Relaxed structures from a DFT study of Nb on W's site in free-standing monolayer WS2 (2H) under 2% biaxial compression

They can include metastable forms and reference structures, such as a clean host or a free molecule. Learned potentials proposed many of the starting structures, and made any amorphous part.

A slab (NbS72W35, charge -2, net moment 1 μB), relaxed in r2SCAN+rVV10:
108
Lattice="18.6395 0 0 -9.3197 16.1423 0 0 0 19" pbc="T T F"
S 0 1.833 7.898
S 3.108 1.798 7.92
S 6.216 1.792 7.915
S 9.314 1.792 7.91
S 12.429 1.792 7.911
S 15.533 1.792 7.917
S -1.555 4.498 7.911
S 1.559 4.492 7.913
S 4.656 4.485 7.906
S 7.764 4.482 7.917
S 10.874 4.481 7.922
S 13.98 4.483 7.914
S -3.104 7.177 7.912
S -0.005 7.178 7.91
S 3.111 7.175 7.912
S 6.211 7.171 7.913
S 9.319 7.177 7.917
S 12.428 7.18 7.912
S -4.661 9.864 7.902
S -1.555 9.864 7.915
S 1.553 9.862 7.921
S 4.657 9.861 7.914
S 7.766 9.866 7.912
S 10.877 9.862 7.915
S -6.202 12.546 7.914
S -3.105 12.55 7.911
S 6.208 12.546 7.912
S -0.001 12.557 7.915
S 3.103 12.557 7.91
S 9.316 12.554 7.916
S -7.731 15.224 7.902
S -4.649 15.241 7.916
S -1.55 15.246 7.91
S 1.553 15.241 7.911
S 4.647 15.243 7.905
S 7.733 15.225 7.897
Nb -0.002 0.001 9.5
W 3.126 -0.001 9.502
W 9.319 0.001 9.5
W -1.557 2.709 9.5
W 1.556 2.705 9.501
W 4.661 2.699 9.502
W 7.766 2.689 9.501
W 10.87 2.677 9.499
W 13.98 2.689 9.499
W -3.109 5.384 9.499
W 0 5.391 9.5
W 3.113 5.387 9.501
W 6.202 5.373 9.501
W 9.315 5.384 9.5
W 12.434 5.386 9.5
W -4.658 8.082 9.5
W -1.554 8.073 9.5
W 1.551 8.061 9.5
W 4.66 8.07 9.501
W 7.766 8.076 9.501
W 10.874 8.071 9.5
W -6.201 10.756 9.501
W -3.115 10.752 9.5
W -0.005 10.766 9.5
W 3.111 10.765 9.5
W 6.208 10.753 9.5
W 9.319 10.762 9.501
W -4.652 13.446 9.501
W 7.754 13.441 9.5
W 10.882 13.433 9.501
W -1.552 13.456 9.5
W 1.551 13.451 9.499
W 4.653 13.454 9.499
W -3.099 16.135 9.501
W 3.105 16.139 9.499
W 6.193 16.132 9.499
S -0.002 1.833 11.103
S 3.107 1.798 11.084
S 6.216 1.792 11.088
S 9.315 1.792 11.09
S 12.429 1.791 11.086
S 15.532 1.791 11.081
S -1.556 4.497 11.088
S 1.558 4.492 11.088
S 4.656 4.486 11.097
S 7.764 4.482 11.085
S 10.875 4.481 11.077
S 13.98 4.483 11.084
S -3.104 7.177 11.088
S -0.005 7.178 11.091
S 3.111 7.176 11.09
S 6.211 7.172 11.088
S 9.319 7.177 11.084
S 12.428 7.18 11.088
S -4.66 9.864 11.098
S -1.555 9.863 11.085
S 1.553 9.863 11.078
S 4.657 9.861 11.086
S 7.765 9.866 11.089
S 10.877 9.862 11.087
S -6.202 12.546 11.088
S -3.104 12.55 11.09
S 6.207 12.547 11.087
S 0 12.557 11.085
S 3.103 12.558 11.088
S 9.315 12.554 11.085
S -7.731 15.223 11.1
S -4.648 15.24 11.087
S -1.549 15.246 11.091
S 1.554 15.241 11.087
S 4.647 15.243 11.092
S 7.731 15.225 11.102

A slab (NbS72W35, net moment 1 μB), relaxed in rev-vdW-DF2:
108
Lattice="18.6587 0 0 -9.3293 16.1589 0 0 0 19" pbc="T T F"
S -0.002 1.83 7.886
S 3.11 1.798 7.905
S 6.223 1.795 7.901
S 9.328 1.794 7.901
S 12.438 1.797 7.901
S 15.553 1.794 7.909
S -1.558 4.503 7.896
S 1.559 4.499 7.9
S 4.665 4.488 7.903
S 7.775 4.49 7.901
S 10.885 4.488 7.902
S 13.993 4.488 7.901
S -3.109 7.185 7.9
S 0 7.185 7.901
S 3.11 7.187 7.899
S 6.221 7.181 7.901
S 9.329 7.181 7.901
S 12.439 7.183 7.901
S -4.662 9.873 7.9
S -1.554 9.877 7.899
S 1.555 9.875 7.9
S 4.661 9.872 7.899
S 7.774 9.875 7.903
S 10.887 9.873 7.901
S -6.213 12.562 7.903
S -3.104 12.565 7.899
S -0.001 12.566 7.899
S 3.106 12.567 7.9
S 6.214 12.56 7.901
S 9.328 12.566 7.904
S -7.741 15.243 7.882
S 7.743 15.245 7.886
S -4.655 15.258 7.902
S -1.552 15.26 7.9
S 1.553 15.259 7.901
S 4.651 15.256 7.896
W 6.225 -0.001 9.5
W 12.435 0 9.499
W -1.554 2.719 9.5
W 1.559 2.708 9.5
W 4.669 2.69 9.5
W 7.775 2.694 9.5
W 10.882 2.692 9.5
W 13.994 2.692 9.499
W -3.111 5.391 9.499
W 0 5.391 9.5
W 3.111 5.396 9.5
W 6.219 5.387 9.5
W 9.33 5.385 9.5
W 12.44 5.389 9.499
W -4.663 8.079 9.499
W -1.554 8.084 9.499
W 1.555 8.082 9.5
W 4.665 8.079 9.5
W 7.775 8.079 9.5
W 10.883 8.078 9.5
W -6.215 10.768 9.5
W -3.108 10.772 9.5
W 0.001 10.772 9.499
W 3.108 10.772 9.5
W 6.212 10.767 9.5
W 9.333 10.77 9.5
W -7.769 13.459 9.5
W -4.654 13.46 9.5
W -1.553 13.464 9.5
W 1.551 13.463 9.499
W 4.659 13.463 9.5
W 7.767 13.456 9.5
W 6.199 16.146 9.5
Nb -9.325 16.156 9.5
W -6.21 16.156 9.5
W 0.001 16.157 9.5
S -0.002 1.83 11.113
S 3.11 1.798 11.095
S 6.223 1.795 11.1
S 9.329 1.794 11.098
S 12.438 1.797 11.098
S 15.553 1.794 11.09
S -1.558 4.504 11.103
S 1.559 4.499 11.1
S 4.665 4.488 11.097
S 7.775 4.49 11.098
S 10.885 4.488 11.098
S 13.993 4.488 11.097
S -3.108 7.185 11.098
S -0.001 7.185 11.098
S 3.11 7.187 11.1
S 6.221 7.182 11.099
S 9.329 7.18 11.099
S 12.439 7.183 11.098
S -4.662 9.872 11.099
S -1.554 9.877 11.099
S 1.555 9.875 11.099
S 4.66 9.872 11.1
S 7.774 9.875 11.097
S 10.887 9.873 11.099
S -6.213 12.562 11.097
S -3.104 12.565 11.101
S -0.001 12.565 11.1
S 3.106 12.567 11.099
S 6.214 12.56 11.098
S 9.328 12.566 11.096
S -7.741 15.243 11.118
S 7.743 15.246 11.114
S -4.655 15.258 11.098
S -1.552 15.26 11.099
S 1.553 15.259 11.098
S 4.651 15.256 11.103

A slab (NbS72W35, charge -1), relaxed in rev-vdW-DF2:
108
Lattice="18.6587 0 0 -9.3293 16.1589 0 0 0 19" pbc="T T F"
S 0 1.83 7.884
S 3.109 1.794 7.905
S 6.22 1.795 7.901
S 9.33 1.795 7.901
S 12.439 1.795 7.903
S 15.55 1.794 7.907
S -1.557 4.498 7.9
S 1.557 4.498 7.9
S 4.664 4.489 7.901
S 7.774 4.489 7.901
S 10.885 4.488 7.902
S 13.994 4.489 7.902
S -3.11 7.185 7.9
S 0 7.186 7.9
S 3.109 7.185 7.9
S 6.219 7.182 7.901
S 9.329 7.182 7.901
S 12.439 7.182 7.901
S -4.662 9.874 7.9
S -1.553 9.876 7.9
S 1.554 9.876 7.9
S 4.662 9.874 7.901
S 7.773 9.876 7.903
S 10.884 9.875 7.902
S -6.212 12.561 7.901
S -3.106 12.565 7.9
S 0.001 12.567 7.9
S 3.107 12.566 7.901
S 6.212 12.562 7.902
S 9.329 12.57 7.906
S -7.743 15.243 7.884
S 7.744 15.244 7.885
S -4.654 15.258 7.9
S -1.551 15.259 7.9
S 1.553 15.259 7.901
S 4.656 15.259 7.902
Nb 0.001 0 9.5
W -1.555 2.706 9.5
W 1.556 2.706 9.499
W 4.665 2.693 9.498
W 7.775 2.693 9.499
W 10.884 2.693 9.499
W 13.994 2.693 9.5
W -3.111 5.393 9.499
W 0 5.394 9.499
W 3.11 5.393 9.499
W 6.219 5.387 9.498
W 9.329 5.386 9.499
W 12.439 5.387 9.499
W -4.663 8.08 9.499
W -1.554 8.082 9.499
W 1.554 8.082 9.499
W 4.663 8.081 9.499
W 7.774 8.08 9.499
W 10.884 8.08 9.499
W -6.214 10.769 9.499
W -3.107 10.771 9.499
W 0 10.772 9.499
W 3.107 10.772 9.5
W 6.214 10.769 9.5
W 9.329 10.773 9.5
W -7.763 13.458 9.5
W -4.658 13.462 9.499
W -1.552 13.463 9.499
W 1.553 13.464 9.5
W 4.658 13.463 9.501
W 7.764 13.458 9.501
W -6.207 16.153 9.499
W -3.103 16.156 9.499
W 0 16.157 9.499
W 3.104 16.156 9.501
W 6.208 16.153 9.501
S 0.001 1.831 11.115
S 3.109 1.794 11.092
S 6.22 1.795 11.096
S 9.329 1.795 11.097
S 12.439 1.795 11.097
S 15.551 1.795 11.093
S -1.557 4.498 11.098
S 1.557 4.498 11.097
S 4.664 4.489 11.096
S 7.774 4.489 11.096
S 10.884 4.489 11.097
S 13.994 4.49 11.097
S -3.109 7.185 11.098
S 0 7.186 11.098
S 3.109 7.185 11.098
S 6.219 7.182 11.097
S 9.329 7.182 11.097
S 12.439 7.182 11.097
S -4.662 9.873 11.098
S -1.554 9.875 11.098
S 1.554 9.875 11.098
S 4.661 9.873 11.099
S 7.773 9.875 11.097
S 10.885 9.875 11.097
S -6.212 12.561 11.098
S -3.106 12.565 11.098
S 0 12.566 11.098
S 3.106 12.566 11.099
S 6.213 12.562 11.099
S 9.33 12.57 11.094
S -7.742 15.243 11.115
S 7.746 15.244 11.116
S -4.655 15.258 11.098
S -1.552 15.259 11.098
S 1.552 15.259 11.099
S 4.656 15.259 11.1
